Relaxed structures from a DFT study of these cases:
- MoO2Cl2 adsorbed on a full inhibitor layer of bis(dimethylamino)dimethylsilane (bound by SiMe2(NMe2)2 → SiC4H12N* + C2H6N*; 1.3 per nm²) on bare W(110)
- the reaction MoO2Cl2 → MoO2Cl* + Cl* at a full inhibitor layer of bis(dimethylamino)dimethylsilane (bound by SiMe2(NMe2)2 → SiC4H12N* + C2H6N*; 1.3 per nm²) on bare W(110)
- MoO2Cl2 adsorbed on a full inhibitor layer of bis(dimethylamino)dimethylsilane (bound by SiMe2(NMe2)2 → SiC4H12N* + C2H6N*; 1.3 per nm²), less one molecule per cell, on bare W(110)
- the reaction MoO2Cl2 → MoO2Cl* + Cl* at a full inhibitor layer of bis(dimethylamino)dimethylsilane (bound by SiMe2(NMe2)2 → SiC4H12N* + C2H6N*; 1.3 per nm²), less one molecule per cell, on bare W(110)

They can include metastable forms and reference structures, such as a clean host or a free molecule. Learned potentials proposed many of the starting structures, and made any amorphous part.

A slab (C12Cl2H36MoN4O2Si2W84), relaxed in r2SCAN+rVV10 with the first 42 atoms held:
143
Lattice="12.9382 0 0 -5.9863 11.47 0 0 0 27.5" pbc="T T F"
W 3.862 0.273 6
W 11.586 0.819 6
W 6.373 1.365 6
W 1.159 1.912 6
W 8.883 2.458 6
W 3.669 3.004 6
W -1.545 3.55 6
W 6.179 4.096 6
W 0.965 4.643 6
W 8.69 5.189 6
W 3.476 5.735 6
W -1.738 6.281 6
W 5.986 6.827 6
W 0.772 7.374 6
W 8.497 7.92 6
W 3.283 8.466 6
W -1.931 9.012 6
W 5.793 9.558 6
W 0.579 10.104 6
W -4.635 10.651 6
W 3.09 11.197 6
W 0 0 8.235
W 7.724 0.546 8.235
W 2.51 1.092 8.235
W 10.235 1.639 8.235
W 5.021 2.185 8.235
W -0.193 2.731 8.235
W 7.531 3.277 8.235
W 2.317 3.823 8.235
W 10.042 4.37 8.235
W 4.828 4.916 8.235
W -0.386 5.462 8.235
W 7.338 6.008 8.235
W 2.124 6.554 8.235
W -3.09 7.101 8.235
W 4.635 7.647 8.235
W -0.579 8.193 8.235
W 7.145 8.739 8.235
W 1.931 9.285 8.235
W -3.283 9.832 8.235
W 4.441 10.378 8.235
W -0.772 10.924 8.235
W 3.864 0.27 10.445
W -1.539 3.547 10.444
W 11.574 0.793 10.471
W 6.37 1.381 10.482
W 1.154 1.928 10.463
W 8.876 2.447 10.474
W 3.667 2.995 10.482
W 6.183 4.11 10.488
W 0.975 4.641 10.468
W 8.688 5.201 10.489
W 3.476 5.719 10.475
W -1.726 6.294 10.473
W 6.001 6.857 10.488
W 0.792 7.382 10.457
W 8.485 7.907 10.497
W 3.303 8.48 10.471
W -1.933 9.004 10.464
W 5.789 9.555 10.471
W 0.573 10.108 10.465
W -4.654 10.63 10.476
W 3.075 11.189 10.485
W 2.49 1.095 12.638
W 10.234 1.638 12.577
W -0.189 2.701 12.588
W 10.116 4.39 12.582
W 4.795 4.936 12.592
W -0.341 5.447 12.585
W 2.113 6.579 12.601
W 4.616 7.652 12.596
W -3.297 9.857 12.588
W -0.802 10.939 12.572
W 6.953 11.442 12.598
W 7.69 0.589 12.709
W 4.993 2.211 12.684
W 7.49 3.295 12.671
W -3.002 7.081 12.694
W -0.586 8.23 12.704
W 1.915 9.286 12.652
W 2.293 3.835 12.809
W 7.423 5.98 12.755
W 7.186 8.686 12.81
W 4.43 10.392 12.782
N 7.755 4.531 14.433
H 9.878 3.953 14.531
N -1.816 7.749 14.451
H 7.41 1.401 14.741
O 7.344 7.98 14.725
H -1.057 5.815 14.841
H -2.969 9.547 14.777
H 10.079 1.458 14.941
Si 2.94 2.037 14.945
Si 2.492 10.416 14.859
H 5.513 2.344 15.012
N 4.294 10.81 15.001
H 0.244 2.889 15.143
N 2.197 3.731 15.078
C 9.063 4.492 15.099
H 5.765 4.636 15.102
H 11.707 0.847 15.341
C -2.244 8.882 15.286
C 7.622 0.544 15.428
H 9.406 5.47 15.423
C -1.205 6.769 15.369
C 10.637 0.675 15.485
H 0.345 4.622 15.518
C 6.767 4.57 15.519
H 3.929 4.889 15.461
H 4.776 8.829 15.521
C 0.84 3.661 15.647
H -1.4 9.512 15.597
C 4.667 2.132 15.685
H 2.404 5.735 15.689
H -0.24 7.124 15.746
H 6.088 10.032 15.675
H 6.656 0.243 15.828
C 2.914 4.775 15.83
C 5.022 9.844 15.828
H 9.009 3.841 15.984
H 1.013 0.817 16.074
H 4.849 1.148 16.12
H 6.839 3.673 16.144
H 8.211 0.996 16.23
H 6.934 5.43 16.168
H -1.863 6.559 16.221
H 2.591 8.298 16.219
H -2.757 8.521 16.187
H 2.55 0.01 16.289
C 2.072 0.991 16.262
H 1.015 9.089 16.304
C 2.093 9.264 16.304
H 4.722 2.876 16.485
H 10.396 0.788 16.551
Mo 7.426 8.129 16.57
H 0.879 3.415 16.715
H 2.94 4.54 16.902
H 4.784 9.968 16.89
O 7.833 9.611 17.242
H 2.189 1.439 17.255
H 2.364 9.719 17.263
Cl 5.553 7.207 17.588
Cl 8.859 6.668 17.671

A slab (C12Cl2H36MoN4O2Si2W84), relaxed in r2SCAN+rVV10 with the first 42 atoms held:
143
Lattice="12.9382 0 0 -5.9863 11.47 0 0 0 27.5" pbc="T T F"
W 3.862 0.273 6
W 11.586 0.819 6
W 6.373 1.365 6
W 1.159 1.912 6
W 8.883 2.458 6
W 3.669 3.004 6
W -1.545 3.55 6
W 6.179 4.096 6
W 0.965 4.643 6
W 8.69 5.189 6
W 3.476 5.735 6
W -1.738 6.281 6
W 5.986 6.827 6
W 0.772 7.374 6
W 8.497 7.92 6
W 3.283 8.466 6
W -1.931 9.012 6
W 5.793 9.558 6
W 0.579 10.104 6
W -4.635 10.651 6
W 3.09 11.197 6
W 0 0 8.235
W 7.724 0.546 8.235
W 2.51 1.092 8.235
W 10.235 1.639 8.235
W 5.021 2.185 8.235
W -0.193 2.731 8.235
W 7.531 3.277 8.235
W 2.317 3.823 8.235
W 10.042 4.37 8.235
W 4.828 4.916 8.235
W -0.386 5.462 8.235
W 7.338 6.008 8.235
W 2.124 6.554 8.235
W -3.09 7.101 8.235
W 4.635 7.647 8.235
W -0.579 8.193 8.235
W 7.145 8.739 8.235
W 1.931 9.285 8.235
W -3.283 9.832 8.235
W 4.441 10.378 8.235
W -0.772 10.924 8.235
W 3.877 0.275 10.414
W 8.52 7.881 10.435
W 11.576 0.795 10.497
W 6.383 1.385 10.471
W 1.141 1.936 10.463
W 8.878 2.444 10.479
W 3.665 3 10.47
W -1.555 3.551 10.46
W 6.18 4.112 10.487
W 0.969 4.643 10.481
W 8.688 5.198 10.496
W 3.467 5.723 10.489
W -1.722 6.296 10.477
W 5.994 6.85 10.493
W 0.788 7.377 10.47
W 3.295 8.471 10.479
W -1.918 8.997 10.467
W 5.764 9.556 10.486
W 0.586 10.104 10.47
W -4.644 10.661 10.465
W 3.089 11.185 10.51
W -3.189 9.923 12.54
W 2.504 1.091 12.618
W 10.231 1.637 12.612
W 4.994 2.204 12.631
W -0.212 2.712 12.6
W 10.071 4.41 12.587
W 4.762 4.88 12.581
W -0.392 5.471 12.591
W 2.068 6.552 12.615
W 7.258 8.769 12.551
W -0.772 10.955 12.566
W 7.692 0.603 12.707
W 7.497 3.318 12.697
W -0.618 8.227 12.739
W 1.91 9.294 12.661
W -5.96 11.468 12.685
W 2.271 3.815 12.835
W 7.332 5.992 12.776
W -3.052 7.119 12.773
W 4.622 7.649 12.768
W 4.378 10.349 12.857
O 8.071 7.468 14.048
O 6.902 10.023 14.182
N 7.562 4.54 14.485
N -1.899 7.843 14.492
H 7.328 1.491 14.716
H 9.702 4.839 14.669
H -2.911 9.769 14.661
H -0.054 2.629 14.829
Mo 6.253 8.208 14.776
H 9.917 1.548 14.86
Si 2.394 10.491 14.872
Si 2.62 1.727 15.033
H 5.529 4.267 15.003
H -1.067 5.972 15.005
N 1.9 3.443 15.101
N 4.189 10.913 15.141
Cl 4.257 6.848 15.165
H 5.118 2.115 15.307
H 0.014 4.361 15.302
C 8.788 4.647 15.277
C -2.501 8.934 15.271
C 7.511 0.631 15.406
H 11.555 1.012 15.36
C 0.478 3.386 15.444
C 10.489 0.832 15.487
C 6.502 4.352 15.492
C -1.417 6.882 15.498
H 6.528 0.349 15.776
C 4.281 1.78 15.924
H 8.958 3.733 15.859
H 3.59 4.432 15.887
H -3.325 8.562 15.89
H -1.751 9.423 15.909
H 0.568 0.584 16.013
H 2.082 5.356 15.962
H 8.732 5.505 15.959
H 4.596 9.024 16.011
H 6.674 3.426 16.055
C 2.523 4.361 16.066
H -0.586 7.31 16.071
H 4.489 0.742 16.201
H 8.089 1.063 16.227
H 6.485 5.191 16.193
H -2.219 6.606 16.194
H 0.794 9.245 16.215
C 4.839 10.086 16.163
H 5.914 10.273 16.2
C 1.61 0.726 16.294
H 2.33 8.383 16.271
C 1.876 9.372 16.306
H -3.936 11.198 16.37
H 10.211 1.061 16.526
H 0.329 3.062 16.483
H 4.285 2.374 16.844
Cl 7.071 7.576 16.981
H 2.356 4.007 17.093
H 4.45 10.294 17.168
H 1.652 1.179 17.292
H 2.083 9.836 17.276

A slab (C12H36N4Si2W84), relaxed in r2SCAN+rVV10 with the first 42 atoms held:
138
Lattice="12.9382 0 0 -5.9863 11.47 0 0 0 25" pbc="T T F"
W 3.862 0.273 6
W 11.586 0.819 6
W 6.373 1.365 6
W 1.159 1.912 6
W 8.883 2.458 6
W 3.669 3.004 6
W -1.545 3.55 6
W 6.179 4.096 6
W 0.965 4.643 6
W 8.69 5.189 6
W 3.476 5.735 6
W -1.738 6.281 6
W 5.986 6.827 6
W 0.772 7.374 6
W 8.497 7.92 6
W 3.283 8.466 6
W -1.931 9.012 6
W 5.793 9.558 6
W 0.579 10.104 6
W -4.635 10.651 6
W 3.09 11.197 6
W 0 0 8.235
W 7.724 0.546 8.235
W 2.51 1.092 8.235
W 10.235 1.639 8.235
W 5.021 2.185 8.235
W -0.193 2.731 8.235
W 7.531 3.277 8.235
W 2.317 3.823 8.235
W 10.042 4.37 8.235
W 4.828 4.916 8.235
W -0.386 5.462 8.235
W 7.338 6.008 8.235
W 2.124 6.554 8.235
W -3.09 7.101 8.235
W 4.635 7.647 8.235
W -0.579 8.193 8.235
W 7.145 8.739 8.235
W 1.931 9.285 8.235
W -3.283 9.832 8.235
W 4.441 10.378 8.235
W -0.772 10.924 8.235
W 3.871 0.271 10.446
W -1.544 3.55 10.449
W 11.575 0.797 10.472
W 6.381 1.381 10.499
W 1.151 1.932 10.462
W 8.875 2.443 10.479
W 3.668 2.993 10.48
W 6.184 4.099 10.493
W 0.972 4.644 10.476
W 8.689 5.197 10.485
W 3.47 5.717 10.479
W -1.727 6.299 10.474
W 5.988 6.834 10.462
W 0.788 7.383 10.461
W 8.484 7.908 10.477
W 3.299 8.479 10.468
W -1.932 9.003 10.472
W 5.79 9.555 10.47
W 0.573 10.107 10.473
W -4.639 10.649 10.463
W 3.075 11.191 10.489
W 2.506 1.09 12.633
W 10.236 1.636 12.594
W -0.198 2.698 12.597
W 10.098 4.379 12.577
W 4.79 4.919 12.59
W -0.358 5.457 12.584
W 2.11 6.581 12.612
W 4.645 7.635 12.596
W 7.159 8.71 12.625
W -3.312 9.859 12.593
W -0.793 10.931 12.58
W -5.983 11.463 12.609
W 7.727 0.579 12.736
W 5.005 2.202 12.697
W 7.498 3.313 12.712
W 7.422 6.016 12.714
W -3.043 7.093 12.725
W -0.6 8.225 12.728
W 1.91 9.278 12.654
W 2.293 3.834 12.803
W 4.465 10.376 12.786
N 7.603 4.678 14.469
N -1.837 7.713 14.484
H 9.757 4.585 14.72
H 7.628 1.385 14.812
H -2.735 9.643 14.793
Si 2.989 1.981 14.93
H 5.55 4.71 14.942
H -1.055 5.779 14.85
Si 2.548 10.34 14.877
H 5.577 2.391 14.984
H 0.259 2.655 15.077
N 2.152 3.632 15.088
N 4.395 10.445 15.056
H 10.528 1.082 15.264
C 8.814 4.681 15.292
H 4.563 8.346 15.317
C 6.513 4.843 15.439
C -1.277 6.705 15.396
C -2.333 8.786 15.357
H 12.025 0.191 15.545
C 7.844 0.533 15.503
H 0.226 4.393 15.461
H 6.068 9.254 15.538
C 4.732 2.136 15.65
C 0.782 3.467 15.603
H 3.788 4.883 15.558
C 10.941 0.168 15.703
C 4.989 9.269 15.721
H 2.203 5.621 15.763
C 2.774 4.693 15.892
H 8.904 5.623 15.851
H 6.542 5.848 15.879
H -0.36 7.072 15.871
H 6.901 0.31 16.002
H 8.8 3.84 16
H -3.132 8.414 16.012
H -1.522 9.197 15.977
H 1.154 0.685 16.114
H 4.958 1.154 16.069
H 8.537 0.965 16.229
H 6.584 4.101 16.245
H -1.996 6.437 16.183
H 2.328 8.171 16.151
C 2.204 0.911 16.295
H 0.899 9.194 16.29
C 1.992 9.198 16.288
H -3.242 11.432 16.323
H 4.753 2.87 16.459
H 0.795 3.214 16.672
H 10.736 0.159 16.784
H 4.801 9.304 16.803
H 2.779 4.425 16.958
H 2.306 1.387 17.278
H 2.337 9.567 17.262

A slab (C12Cl2H36MoN4O2Si2W84), relaxed in r2SCAN+rVV10 with the first 42 atoms held:
143
Lattice="12.9382 0 0 -5.9863 11.47 0 0 0 27.5" pbc="T T F"
W 3.862 0.273 6
W 11.586 0.819 6
W 6.373 1.365 6
W 1.159 1.912 6
W 8.883 2.458 6
W 3.669 3.004 6
W -1.545 3.55 6
W 6.179 4.096 6
W 0.965 4.643 6
W 8.69 5.189 6
W 3.476 5.735 6
W -1.738 6.281 6
W 5.986 6.827 6
W 0.772 7.374 6
W 8.497 7.92 6
W 3.283 8.466 6
W -1.931 9.012 6
W 5.793 9.558 6
W 0.579 10.104 6
W -4.635 10.651 6
W 3.09 11.197 6
W 0 0 8.235
W 7.724 0.546 8.235
W 2.51 1.092 8.235
W 10.235 1.639 8.235
W 5.021 2.185 8.235
W -0.193 2.731 8.235
W 7.531 3.277 8.235
W 2.317 3.823 8.235
W 10.042 4.37 8.235
W 4.828 4.916 8.235
W -0.386 5.462 8.235
W 7.338 6.008 8.235
W 2.124 6.554 8.235
W -3.09 7.101 8.235
W 4.635 7.647 8.235
W -0.579 8.193 8.235
W 7.145 8.739 8.235
W 1.931 9.285 8.235
W -3.283 9.832 8.235
W 4.441 10.378 8.235
W -0.772 10.924 8.235
W 3.873 0.27 10.444
W 11.577 0.805 10.45
W -1.523 3.547 10.441
W 3.252 8.502 10.444
W 6.355 1.391 10.45
W 1.152 1.929 10.458
W 8.878 2.441 10.463
W 3.668 3.016 10.501
W 6.19 4.101 10.488
W 0.981 4.653 10.474
W 8.719 5.179 10.458
W 3.474 5.739 10.502
W -1.724 6.299 10.471
W 5.995 6.837 10.488
W 0.78 7.388 10.463
W 8.484 7.89 10.536
W -1.94 8.992 10.483
W 5.795 9.559 10.466
W 0.564 10.106 10.477
W -4.642 10.635 10.484
W 3.078 11.189 10.472
W 10.121 4.372 12.545
W 0.02 0.016 12.626
W 7.72 0.552 12.638
W 2.522 1.149 12.638
W 10.245 1.633 12.578
W -0.159 2.713 12.588
W -0.337 5.465 12.578
W 2.148 6.522 12.643
W 4.563 7.799 12.583
W -3.265 9.95 12.612
W -0.816 10.932 12.591
W 5.037 2.225 12.678
W 7.545 3.197 12.702
W 4.826 4.978 12.711
W 7.485 5.834 12.741
W -0.621 8.2 12.701
W 1.874 9.308 12.712
W 4.448 10.426 12.736
W 2.279 3.772 12.848
W -3.031 7.119 12.804
W 7.119 8.627 12.815
O 3.82 6.431 13.973
O 8.15 7.238 14.091
Mo 5.915 6.886 14.439
H 10.129 4.146 14.535
N 7.912 4.313 14.475
N -1.674 7.682 14.534
H 1.634 8.273 14.512
Cl -4.996 10.139 14.556
H 10.032 1.631 14.805
H -1.016 5.669 14.767
Si 2.367 10.89 14.836
Si 2.979 1.963 14.977
H 5.594 2.112 14.964
H -2.262 9.671 14.994
N 4.207 10.977 15.007
C 9.214 4.435 15.121
H 0.298 2.916 15.188
N 2.289 3.671 15.15
H 11.659 1.01 15.277
H 5.957 4.299 15.259
C 1.91 9.071 15.271
C 10.584 0.867 15.399
C -1.124 6.598 15.353
H 9.361 5.442 15.521
C -2.058 8.725 15.502
C 4.743 1.918 15.64
C 6.984 4.234 15.613
H 0.481 4.629 15.617
C 0.927 3.642 15.716
H 4.09 4.663 15.666
H 4.644 9.043 15.708
H -0.15 6.877 15.771
H 2.708 8.594 15.842
H 9.287 3.714 15.949
H 1.005 9.136 15.879
H 4.872 0.88 15.958
C 3.064 4.587 16.008
H 2.631 5.588 15.981
C 4.799 10.071 16.002
H 7.105 3.281 16.14
H -2.949 8.42 16.064
H 5.874 10.238 16.075
H -1.792 6.344 16.188
H -1.242 8.904 16.215
H 1.055 0.902 16.298
H 7.177 5.043 16.322
C 7.734 0.253 16.426
C 2.134 1.015 16.392
H 10.301 1.071 16.44
H 7.841 1.337 16.404
H 2.571 0.018 16.467
H 4.881 2.565 16.51
H 6.676 0.026 16.556
H 0.955 3.366 16.777
Cl 5.719 7.058 16.831
H 3.059 4.226 17.044
H 4.359 10.232 16.995
H 2.35 1.538 17.331
H 2.285 11.329 17.296

A slab (C6Cl2H18MoN2O2SiW84), relaxed in r2SCAN+rVV10 with the first 42 atoms held:
116
Lattice="12.9382 0 0 -5.9863 11.47 0 0 0 25" pbc="T T F"
W 3.862 0.273 6
W 11.586 0.819 6
W 6.373 1.365 6
W 1.159 1.912 6
W 8.883 2.458 6
W 3.669 3.004 6
W -1.545 3.55 6
W 6.179 4.096 6
W 0.965 4.643 6
W 8.69 5.189 6
W 3.476 5.735 6
W -1.738 6.281 6
W 5.986 6.827 6
W 0.772 7.374 6
W 8.497 7.92 6
W 3.283 8.466 6
W -1.931 9.012 6
W 5.793 9.558 6
W 0.579 10.104 6
W -4.635 10.651 6
W 3.09 11.197 6
W 0 0 8.235
W 7.724 0.546 8.235
W 2.51 1.092 8.235
W 10.235 1.639 8.235
W 5.021 2.185 8.235
W -0.193 2.731 8.235
W 7.531 3.277 8.235
W 2.317 3.823 8.235
W 10.042 4.37 8.235
W 4.828 4.916 8.235
W -0.386 5.462 8.235
W 7.338 6.008 8.235
W 2.124 6.554 8.235
W -3.09 7.101 8.235
W 4.635 7.647 8.235
W -0.579 8.193 8.235
W 7.145 8.739 8.235
W 1.931 9.285 8.235
W -3.283 9.832 8.235
W 4.441 10.378 8.235
W -0.772 10.924 8.235
W 1.146 1.942 10.448
W 3.877 0.278 10.499
W 11.574 0.801 10.47
W 6.399 1.347 10.477
W 8.884 2.45 10.468
W 3.653 2.992 10.48
W -1.54 3.557 10.456
W 6.178 4.092 10.493
W 0.964 4.659 10.472
W 8.688 5.186 10.479
W 3.469 5.706 10.492
W -1.732 6.291 10.467
W 5.983 6.825 10.468
W 0.78 7.382 10.461
W 8.491 7.91 10.47
W 3.297 8.471 10.473
W -1.924 9.028 10.481
W 5.79 9.547 10.457
W 0.579 10.112 10.472
W -4.638 10.654 10.459
W 3.09 11.187 10.484
W 10.244 1.651 12.594
W -0.206 2.727 12.588
W 10.087 4.392 12.6
W 4.794 4.9 12.648
W -0.382 5.49 12.604
W 2.103 6.597 12.623
W -3.061 7.111 12.634
W 4.638 7.624 12.598
W -0.582 8.209 12.637
W 7.149 8.709 12.617
W 1.91 9.292 12.64
W -3.305 9.791 12.617
W 6.916 11.448 12.584
W 7.791 0.604 12.695
W 2.384 1.069 12.688
W 5.049 2.202 12.675
W 7.511 3.318 12.708
W 7.4 6.009 12.699
W -0.795 10.913 12.737
W 2.299 3.846 12.803
W 4.455 10.363 12.787
O 5.058 0.792 14.208
N 7.583 4.71 14.446
O 2.494 0.962 14.633
H 7.572 1.481 14.667
H 9.743 4.542 14.718
Mo 3.724 2.29 14.849
H 5.498 4.829 14.937
Si 2.529 10.444 14.853
N 4.369 10.492 15.044
H 10.569 1.131 15.217
Cl 1.909 3.863 15.26
C 8.798 4.721 15.273
H 4.472 8.393 15.348
C 7.818 0.656 15.392
C 6.489 4.894 15.415
H 12.035 0.2 15.545
H 5.998 9.264 15.582
C 10.948 0.213 15.677
C 4.918 9.309 15.743
H 8.936 5.686 15.774
H 6.868 0.469 15.894
H 6.564 5.882 15.884
H 8.749 3.923 16.025
H 8.514 1.142 16.079
H 2.193 8.252 16.065
H 6.506 4.12 16.186
H 0.794 9.319 16.169
C 1.885 9.288 16.2
H 10.72 0.232 16.751
H 4.709 9.368 16.817
Cl 4.759 2.5 16.941
H 2.211 9.638 17.186

A slab (C6Cl2H18MoN2O2SiW84), relaxed in r2SCAN+rVV10 with the first 42 atoms held:
116
Lattice="12.9382 0 0 -5.9863 11.47 0 0 0 25" pbc="T T F"
W 3.862 0.273 6
W 11.586 0.819 6
W 6.373 1.365 6
W 1.159 1.912 6
W 8.883 2.458 6
W 3.669 3.004 6
W -1.545 3.55 6
W 6.179 4.096 6
W 0.965 4.643 6
W 8.69 5.189 6
W 3.476 5.735 6
W -1.738 6.281 6
W 5.986 6.827 6
W 0.772 7.374 6
W 8.497 7.92 6
W 3.283 8.466 6
W -1.931 9.012 6
W 5.793 9.558 6
W 0.579 10.104 6
W -4.635 10.651 6
W 3.09 11.197 6
W 0 0 8.235
W 7.724 0.546 8.235
W 2.51 1.092 8.235
W 10.235 1.639 8.235
W 5.021 2.185 8.235
W -0.193 2.731 8.235
W 7.531 3.277 8.235
W 2.317 3.823 8.235
W 10.042 4.37 8.235
W 4.828 4.916 8.235
W -0.386 5.462 8.235
W 7.338 6.008 8.235
W 2.124 6.554 8.235
W -3.09 7.101 8.235
W 4.635 7.647 8.235
W -0.579 8.193 8.235
W 7.145 8.739 8.235
W 1.931 9.285 8.235
W -3.283 9.832 8.235
W 4.441 10.378 8.235
W -0.772 10.924 8.235
W 1.123 1.933 10.432
W 3.863 0.261 10.477
W 11.572 0.808 10.488
W 6.361 1.351 10.52
W 8.872 2.44 10.485
W 3.667 2.993 10.469
W -1.551 3.563 10.463
W 6.185 4.087 10.496
W 0.966 4.645 10.471
W 8.683 5.183 10.474
W 3.477 5.73 10.461
W -1.739 6.29 10.464
W 5.992 6.83 10.463
W 0.778 7.374 10.463
W 8.501 7.926 10.482
W 3.304 8.472 10.466
W -1.912 9.034 10.479
W 5.799 9.556 10.467
W 0.594 10.116 10.452
W -4.645 10.656 10.469
W 3.09 11.193 10.475
W 2.492 1.135 12.573
W 10.235 1.656 12.595
W -0.168 2.76 12.635
W 2.312 3.866 12.612
W 10.079 4.374 12.603
W 4.782 4.923 12.589
W -0.37 5.464 12.641
W 2.125 6.574 12.628
W -3.065 7.087 12.624
W 4.645 7.634 12.606
W -0.565 8.161 12.605
W 7.132 8.71 12.62
W 1.948 9.263 12.598
W 6.918 11.423 12.613
W 7.747 0.591 12.74
W 7.479 3.308 12.711
W 7.405 6.005 12.698
W 4.947 2.192 12.766
W -3.34 9.785 12.814
W 4.463 10.378 12.796
W -0.709 10.881 12.778
N 7.504 4.697 14.458
Cl 0.846 1.25 14.616
Mo 3.675 0.126 14.721
H 7.505 1.419 14.669
O -0.672 10.72 14.734
H 9.645 4.508 14.763
O -3.384 10.074 14.765
Si 2.495 10.368 14.845
H 5.41 4.833 14.893
N 4.328 10.377 15.067
H 4.368 8.258 15.246
H 10.674 0.985 15.333
C 8.703 4.71 15.309
C 7.852 0.613 15.383
Cl 4.574 2.245 15.398
C 6.384 4.865 15.399
H 5.915 9.076 15.556
C 4.833 9.139 15.699
C 10.887 0.032 15.825
H 8.84 5.681 15.799
H 6.462 5.836 15.902
H 5.982 11.383 15.876
H 6.953 0.422 15.97
H 8.6 1.13 15.983
H 8.632 3.925 16.074
H 2.118 8.193 16.062
H 0.727 9.282 16.139
H 6.377 4.07 16.152
C 1.815 9.231 16.191
H 10.487 0.051 16.847
H 4.605 9.136 16.772
H 2.136 9.581 17.179

A slab (C6Cl2H18MoN2O2SiW84), relaxed in r2SCAN+rVV10 with the first 42 atoms held:
116
Lattice="12.9382 0 0 -5.9863 11.47 0 0 0 25" pbc="T T F"
W 3.862 0.273 6
W 11.586 0.819 6
W 6.373 1.365 6
W 1.159 1.912 6
W 8.883 2.458 6
W 3.669 3.004 6
W -1.545 3.55 6
W 6.179 4.096 6
W 0.965 4.643 6
W 8.69 5.189 6
W 3.476 5.735 6
W -1.738 6.281 6
W 5.986 6.827 6
W 0.772 7.374 6
W 8.497 7.92 6
W 3.283 8.466 6
W -1.931 9.012 6
W 5.793 9.558 6
W 0.579 10.104 6
W -4.635 10.651 6
W 3.09 11.197 6
W 0 0 8.235
W 7.724 0.546 8.235
W 2.51 1.092 8.235
W 10.235 1.639 8.235
W 5.021 2.185 8.235
W -0.193 2.731 8.235
W 7.531 3.277 8.235
W 2.317 3.823 8.235
W 10.042 4.37 8.235
W 4.828 4.916 8.235
W -0.386 5.462 8.235
W 7.338 6.008 8.235
W 2.124 6.554 8.235
W -3.09 7.101 8.235
W 4.635 7.647 8.235
W -0.579 8.193 8.235
W 7.145 8.739 8.235
W 1.931 9.285 8.235
W -3.283 9.832 8.235
W 4.441 10.378 8.235
W -0.772 10.924 8.235
W 3.694 2.976 10.43
W 3.86 0.264 10.487
W 11.583 0.809 10.476
W 6.382 1.361 10.488
W 1.161 1.916 10.457
W 8.878 2.438 10.465
W -1.531 3.559 10.485
W 6.192 4.106 10.475
W 0.953 4.649 10.499
W 8.686 5.181 10.485
W 3.477 5.723 10.463
W -1.738 6.283 10.459
W 5.989 6.837 10.468
W 0.775 7.361 10.489
W 8.483 7.913 10.482
W 3.293 8.471 10.473
W -1.924 9.014 10.479
W 5.788 9.558 10.469
W 0.584 10.115 10.463
W -4.636 10.656 10.476
W 3.086 11.19 10.486
W 0.026 0.021 12.607
W 10.215 1.651 12.585
W 5.033 2.245 12.604
W 2.359 3.795 12.63
W 10.041 4.39 12.567
W 4.8 4.93 12.595
W -3.097 7.096 12.618
W 4.628 7.646 12.61
W -0.618 8.244 12.603
W 7.128 8.719 12.636
W 1.909 9.313 12.63
W -3.338 9.769 12.64
W 7.72 0.592 12.738
W 2.487 1.039 12.668
W -0.213 2.699 12.735
W 7.486 3.298 12.706
W -0.396 5.461 12.717
W 7.363 6.007 12.733
W 2.138 6.618 12.717
W -0.798 10.9 12.664
W 4.455 10.382 12.786
O -0.452 3.81 14.428
O 0.949 6.313 14.356
N 7.407 4.633 14.463
Cl 4.232 0.925 14.562
H 7.437 1.469 14.698
Mo 1.304 4.468 14.714
H 5.274 4.556 14.803
H 9.525 4.671 14.836
Si 2.532 10.485 14.831
H 10.468 1.238 15.147
N 4.36 10.585 15.053
C 7.747 0.656 15.414
C 6.231 4.579 15.352
C 8.565 4.684 15.375
H 4.541 8.504 15.425
H 11.972 0.383 15.508
C 10.886 0.351 15.64
H 6.029 9.437 15.636
C 4.947 9.447 15.793
H 6.829 0.396 15.945
H 6.234 3.665 15.96
H 6.21 5.453 16.014
H 8.561 5.608 15.967
H 2.236 8.237 15.955
H 8.432 1.173 16.09
H 8.552 3.822 16.055
H 0.805 9.254 16.076
C 1.896 9.258 16.121
Cl 2.646 3.848 16.48
H 10.652 0.405 16.711
H 4.732 9.536 16.865
H 2.201 9.58 17.123
